Relaxed structures from a DFT study of the gas-phase reaction Hf(CH3)2Cp2 + SiH(OSiH3)3 → Hf(Si(OSiH3)3)(CH3)Cp2 + CH4; second reactant: a molecular model of a hydride, surface modeled: silica

They can include metastable forms and fragments. Learned potentials proposed many of the starting structures.

A free molecule (11 C, 22 H, 1 Hf, 3 O and 4 Si atoms, singlet), relaxed in ωB97X-D3(BJ):
41
pbc="F F F"
Hf 1.275 0.036 0.613
C 1.676 2.039 -0.329
H 0.928 2.812 -0.084
H 2.647 2.42 0.046
H 1.76 1.988 -1.428
C 3.334 -1.31 0.464
H 4.096 -1.206 1.236
C 2.258 -2.242 0.466
H 2.033 -2.96 1.255
C 1.526 -2.071 -0.733
H 0.644 -2.634 -1.035
C 2.156 -1.041 -1.485
H 1.8 -0.651 -2.438
C 3.275 -0.585 -0.757
H 3.953 0.212 -1.062
C 1.636 -0.228 3.059
H 2.524 -0.757 3.404
C 0.375 -0.811 2.77
H 0.12 -1.867 2.847
C -0.507 0.226 2.365
H -1.562 0.113 2.122
C 0.215 1.447 2.396
H -0.178 2.424 2.121
C 1.536 1.168 2.823
H 2.339 1.897 2.936
Si -3.553 -1.747 0.165
H -4.377 -1.235 -0.961
H -3.926 -1.014 1.406
H -3.841 -3.191 0.36
O -1.95 -1.587 -0.139
Si -1.076 -0.263 -0.634
O -0.936 -0.396 -2.284
Si -2.013 -0.411 -3.516
H -1.266 -0.268 -4.791
H -2.982 0.712 -3.391
H -2.772 -1.69 -3.538
O -2.156 0.988 -0.398
Si -2.231 2.554 -0.862
H -1.356 2.807 -2.036
H -3.634 2.892 -1.208
H -1.79 3.433 0.255
